Relaxed structures from a DFT study of one Pb atom on free-standing pristine monolayer 1H-MoTe2

They can include metastable forms and reference structures, such as a clean host or a free molecule. Learned potentials proposed many of the starting structures, and made any amorphous part.

A slab (Mo21PbTe42), relaxed in r2SCAN+rVV10:
64
Lattice="15.928 3.0653 0 -10.6187 12.2614 0 0 0 18" pbc="T T F"
Te 1.771 1.065 5.786
Te 5.307 1.051 5.812
Te -3.542 4.122 5.804
Te -0.002 4.115 5.817
Te 3.54 4.12 5.802
Te 7.078 4.117 5.801
Te 10.619 4.117 5.812
Te 14.154 4.13 5.785
Te -5.311 7.185 5.816
Te -1.77 7.182 5.806
Te 1.766 7.179 5.804
Te 5.308 7.184 5.813
Te 8.85 7.18 5.801
Te -7.067 10.245 5.787
Te -3.536 10.247 5.804
Te 0.002 10.247 5.817
Te 3.53 10.238 5.787
Te 7.087 10.239 5.787
Te -1.774 13.313 5.801
Te 1.756 13.309 5.785
Te 5.308 13.313 5.827
Mo -0.002 2.054 7.601
Mo 3.528 2.08 7.599
Mo 7.083 2.078 7.601
Mo 10.618 2.061 7.598
Mo -1.779 5.143 7.605
Mo 1.776 5.14 7.604
Mo 5.31 5.133 7.601
Mo 8.842 5.141 7.6
Mo 12.398 5.146 7.599
Mo -7.096 8.214 7.6
Mo -3.533 8.209 7.605
Mo 0 8.195 7.605
Mo 3.528 8.21 7.6
Mo 7.089 8.21 7.599
Mo 10.615 8.198 7.603
Mo 5.308 11.215 7.585
Mo -8.802 11.299 7.584
Mo -5.31 11.257 7.6
Mo -1.775 11.276 7.603
Mo 1.785 11.279 7.6
Mo 3.49 14.363 7.582
Te 5.308 13.315 9.304
Te 1.772 1.051 9.407
Te 5.307 1.051 9.389
Te -3.543 4.117 9.403
Te -0.001 4.109 9.391
Te 3.541 4.117 9.401
Te 7.078 4.117 9.4
Te 10.619 4.116 9.388
Te 14.154 4.115 9.407
Te -5.316 7.186 9.39
Te -1.771 7.182 9.405
Te 1.769 7.18 9.403
Te 5.309 7.184 9.389
Te 8.847 7.18 9.401
Te -3.539 10.25 9.403
Te 3.541 10.245 9.406
Te 7.077 10.245 9.405
Te -7.079 10.252 9.405
Te 0.005 10.251 9.39
Te -1.772 13.316 9.4
Te 1.768 13.317 9.405
Pb 5.253 13.442 12.215

A slab (Mo21PbTe42), relaxed in r2SCAN+rVV10:
64
Lattice="15.928 3.0653 0 -10.6187 12.2614 0 0 0 18" pbc="T T F"
Te 1.769 1.016 5.981
Te 5.312 1.021 5.96
Te -3.542 4.094 5.954
Te -0.003 4.091 5.959
Te 3.538 4.094 5.952
Te 7.075 4.083 5.96
Te 10.614 4.085 5.957
Te 14.155 4.08 5.983
Te 1.765 7.149 5.965
Te 8.849 7.149 5.961
Te -5.31 7.153 5.961
Te -1.774 7.151 5.968
Te 5.307 7.15 5.957
Te -7.081 10.213 5.967
Te -3.542 10.219 5.967
Te -0.003 10.215 5.965
Te 3.536 10.214 5.964
Te 7.078 10.213 5.96
Te -1.765 13.281 5.967
Te 1.77 13.276 5.966
Te 5.308 13.273 5.953
Mo 3.564 2.069 7.749
Mo 12.358 5.132 7.75
Mo 7.081 2.04 7.758
Mo -0.001 2.062 7.763
Mo -1.777 5.107 7.76
Mo 1.773 5.105 7.759
Mo 5.306 5.11 7.755
Mo 8.845 5.102 7.755
Mo -3.544 8.176 7.762
Mo -0.003 8.173 7.762
Mo 3.539 8.169 7.757
Mo 7.076 8.169 7.754
Mo 10.619 8.177 7.757
Mo -8.866 11.203 7.765
Mo -5.313 11.239 7.765
Mo -1.77 11.237 7.763
Mo 1.765 11.235 7.763
Mo 5.308 11.236 7.756
Mo 8.848 11.233 7.76
Mo 0.007 14.305 7.764
Mo 3.553 14.264 7.766
Te 1.77 1.006 9.549
Te 14.154 4.07 9.547
Te 8.846 7.149 9.548
Te 5.314 1.024 9.555
Te -0.002 4.092 9.563
Te 3.547 4.096 9.561
Te 7.075 4.087 9.552
Te 10.611 4.09 9.556
Te 1.769 7.149 9.554
Te -5.312 7.15 9.557
Te -1.774 7.151 9.556
Te 5.31 7.15 9.552
Te 12.377 7.162 9.562
Te -7.078 10.206 9.558
Te -3.541 10.218 9.559
Te -0.003 10.212 9.56
Te 3.54 10.21 9.554
Te 7.076 10.208 9.553
Te -1.768 13.283 9.556
Te 1.766 13.272 9.562
Te 5.309 13.261 9.578
Pb -0.006 1.007 12.048

A slab (Mo21PbTe42), relaxed in r2SCAN+rVV10:
64
Lattice="15.928 3.0653 0 -10.6187 12.2614 0 0 0 18" pbc="T T F"
Te 1.769 1.023 5.825
Te -3.539 4.087 5.81
Te -0.005 4.101 5.785
Te 3.541 4.1 5.785
Te 7.077 4.087 5.811
Te 10.614 4.088 5.8
Te 14.145 4.084 5.784
Te -5.308 7.151 5.8
Te -1.772 7.158 5.802
Te 1.767 7.151 5.815
Te 5.31 7.156 5.8
Te 8.848 7.153 5.8
Te -7.071 10.21 5.784
Te -3.542 10.221 5.815
Te -0.001 10.219 5.804
Te 3.536 10.215 5.802
Te 7.078 10.22 5.81
Te -5.298 13.281 5.785
Te -1.766 13.283 5.802
Te 1.771 13.284 5.815
Te 5.299 13.274 5.784
Mo 7.079 2.032 7.598
Mo -0.05 2.072 7.582
Mo 3.586 2.072 7.582
Mo 10.613 2.05 7.602
Mo -1.76 5.116 7.598
Mo 1.768 5.091 7.599
Mo 5.297 5.116 7.597
Mo 8.853 5.114 7.599
Mo 12.388 5.097 7.597
Mo -7.069 8.181 7.597
Mo -3.543 8.168 7.602
Mo -0.009 8.179 7.603
Mo 3.546 8.176 7.602
Mo 7.079 8.169 7.599
Mo 10.612 8.177 7.599
Mo -8.85 11.185 7.582
Mo -1.764 11.245 7.603
Mo 1.77 11.232 7.603
Mo 5.297 11.246 7.598
Mo -5.326 11.25 7.599
Mo 3.555 14.315 7.599
Te 1.768 1.022 9.302
Te 5.309 1.026 9.404
Te -3.539 4.087 9.387
Te -0.005 4.086 9.404
Te 3.542 4.087 9.404
Te 7.076 4.087 9.387
Te 10.617 4.09 9.399
Te 14.157 4.091 9.404
Te 1.768 7.146 9.389
Te -5.312 7.151 9.399
Te -1.773 7.154 9.401
Te 5.311 7.153 9.399
Te 8.848 7.153 9.398
Te -7.083 10.216 9.404
Te -3.547 10.222 9.389
Te -0.001 10.219 9.403
Te 3.539 10.216 9.401
Te 7.078 10.221 9.387
Te -1.769 13.286 9.401
Te 1.775 13.287 9.389
Te 5.312 13.282 9.405
Pb 1.724 0.998 12.216

A slab (Mo21PbTe42), relaxed in r2SCAN+rVV10:
64
Lattice="15.928 3.0653 0 -10.6187 12.2614 0 0 0 18" pbc="T T F"
Te -0.148 10.139 6.169
Te 7.243 10.158 6.154
Te 1.457 13.274 6.17
Te 5.613 13.287 6.16
Te 1.731 1.113 6.331
Te 5.246 1.056 6.311
Te 3.52 4.145 6.321
Te 7.066 4.127 6.316
Te 10.64 4.157 6.33
Te -5.24 7.135 6.282
Te -1.765 7.075 6.34
Te 1.768 7.208 6.273
Te 5.303 7.225 6.27
Te 8.881 7.154 6.31
Te -6.983 10.225 6.263
Te -3.555 10.212 6.282
Te 3.544 10.434 6.291
Te -1.897 13.299 6.281
Te -0.017 4.003 6.41
Te 12.426 7.035 6.405
Te 14.15 3.515 6.988
Mo 3.54 12.845 7.856
Mo 3.534 8.285 8.04
Mo 1.437 11.193 8.011
Mo 5.658 11.209 8.001
Mo 3.515 2.099 8.131
Mo 7.004 2.059 8.102
Mo 10.397 2.159 8.088
Mo 8.843 5.134 8.123
Mo 1.766 5.203 8.11
Mo 5.301 5.195 8.087
Mo -7.031 8.161 8.065
Mo -3.52 8.187 8.098
Mo -0.005 8.202 8.085
Mo 7.096 8.225 8.068
Mo 10.637 8.204 8.112
Mo -5.284 11.242 8.096
Mo -1.797 11.221 8.075
Mo -8.638 11.361 8.083
Mo -1.767 5.062 8.178
Mo 0.081 2.027 8.283
Mo 12.29 5.074 8.289
Te 3.55 10.462 9.683
Te 1.64 13.362 9.689
Te 5.436 13.366 9.691
Te 5.284 1.039 9.906
Te 7.027 4.13 9.886
Te 3.543 4.177 9.892
Te -5.276 7.178 9.896
Te -1.756 7.159 9.903
Te 8.836 7.191 9.887
Te 1.806 7.267 9.878
Te 5.285 7.262 9.853
Te -7 10.199 9.897
Te -3.539 10.224 9.898
Te -0.095 10.193 9.941
Te 7.192 10.204 9.929
Te -1.877 13.274 9.892
Te 1.863 1.053 10
Te 10.497 4.103 10.004
Te 0.071 4.168 9.975
Te 12.336 7.208 9.982
Te 14.155 4.459 10.34
Pb 3.534 14.238 11.846

A slab (Mo21PbTe42), relaxed in r2SCAN+rVV10:
64
Lattice="15.928 3.0653 0 -10.6187 12.2614 0 0 0 18" pbc="T T F"
Te 14.256 4.585 6.948
Te -0.188 10.095 7.104
Te 7.247 10.133 7.097
Te 1.516 13.057 7.146
Te 5.271 1.043 7.207
Te 1.755 1.077 7.232
Te 3.558 4.141 7.207
Te 7.089 4.098 7.212
Te 10.645 4.11 7.224
Te -3.571 4.218 7.17
Te 0.061 4.281 7.182
Te 8.875 7.142 7.192
Te -5.279 7.186 7.192
Te -1.8 7.167 7.182
Te 1.796 7.237 7.185
Te 5.335 7.184 7.209
Te -7.039 10.205 7.169
Te -3.59 10.233 7.189
Te 5.458 13.238 7.226
Te -1.855 13.26 7.18
Te 3.569 10.296 7.269
Mo 7.051 2.038 9
Mo 10.469 2.028 9
Mo 3.533 2.099 9
Mo 0.06 2.304 9
Pb 13.576 2.81 9
Mo 5.334 5.145 9
Mo 8.873 5.127 9
Mo -1.787 5.178 9
Mo 1.816 5.244 9
Mo 12.39 5.329 9
Mo -7.042 8.159 9
Mo -3.529 8.207 9
Mo -0.042 8.154 9
Mo 3.557 8.204 9
Mo 7.135 8.18 9
Mo 10.603 8.228 9
Mo 1.406 11.003 9
Mo 5.691 11.093 9
Mo -5.326 11.237 9
Mo -1.823 11.205 9
Mo -8.697 11.267 9
Mo 3.533 12.506 9
Te 3.569 10.296 10.732
Te 5.271 1.043 10.793
Te 1.755 1.077 10.768
Te 3.558 4.141 10.794
Te 7.089 4.098 10.788
Te 10.645 4.11 10.776
Te -3.571 4.218 10.831
Te 0.061 4.281 10.819
Te 8.875 7.142 10.808
Te -5.279 7.186 10.808
Te -1.8 7.167 10.818
Te 1.796 7.237 10.815
Te 5.335 7.184 10.791
Te -7.039 10.205 10.831
Te -3.59 10.233 10.811
Te 5.458 13.238 10.774
Te -1.855 13.26 10.82
Te -0.188 10.095 10.896
Te 7.247 10.133 10.903
Te 1.516 13.057 10.854
Te 14.256 4.585 11.052

A slab (Mo21PbTe42), relaxed in r2SCAN+rVV10:
64
Lattice="15.928 3.0653 0 -10.6187 12.2614 0 0 0 18" pbc="T T F"
Pb 3.533 14.261 6.153
Te 14.15 4.485 7.657
Te 1.858 1.073 8.004
Te 10.492 4.125 7.995
Te -3.596 4.166 8.017
Te 0.067 4.195 8.021
Te 5.28 1.06 8.095
Te 3.539 4.198 8.11
Te 7.023 4.151 8.115
Te -5.279 7.2 8.104
Te -1.76 7.182 8.098
Te 8.832 7.212 8.115
Te 1.802 7.289 8.122
Te 5.282 7.284 8.147
Te -6.999 10.22 8.104
Te -3.542 10.247 8.104
Te -0.098 10.216 8.059
Te 7.19 10.225 8.072
Te -1.881 13.297 8.109
Te 3.548 10.484 8.316
Te 1.637 13.384 8.309
Te 5.436 13.386 8.307
Mo 0.072 2.057 9.715
Mo 12.285 5.097 9.71
Mo -1.77 5.084 9.822
Mo 3.512 2.119 9.87
Mo 6.999 2.081 9.9
Mo 10.395 2.181 9.912
Mo 1.76 5.226 9.89
Mo 5.297 5.217 9.914
Mo 8.839 5.155 9.878
Mo -7.033 8.182 9.937
Mo -3.524 8.21 9.904
Mo -0.008 8.225 9.915
Mo 7.092 8.246 9.933
Mo 10.634 8.227 9.889
Mo -1.799 11.243 9.926
Mo -5.286 11.264 9.907
Mo -8.639 11.375 9.918
Mo 3.531 8.306 9.96
Mo 1.435 11.216 9.988
Mo 5.655 11.231 9.999
Mo 3.538 12.868 10.142
Te 14.145 3.538 11.008
Te -0.022 4.028 11.593
Te 12.423 7.057 11.594
Te 1.725 1.134 11.666
Te 5.241 1.077 11.692
Te 7.062 4.149 11.685
Te 3.515 4.166 11.678
Te 10.637 4.179 11.67
Te -1.768 7.098 11.66
Te -5.243 7.157 11.721
Te 1.765 7.23 11.727
Te 5.299 7.247 11.732
Te 8.878 7.176 11.69
Te -6.984 10.245 11.741
Te -3.556 10.235 11.72
Te 3.541 10.456 11.708
Te -1.899 13.321 11.72
Te -0.149 10.162 11.831
Te 7.239 10.18 11.847
Te 1.456 13.298 11.828
Te 5.609 13.308 11.84
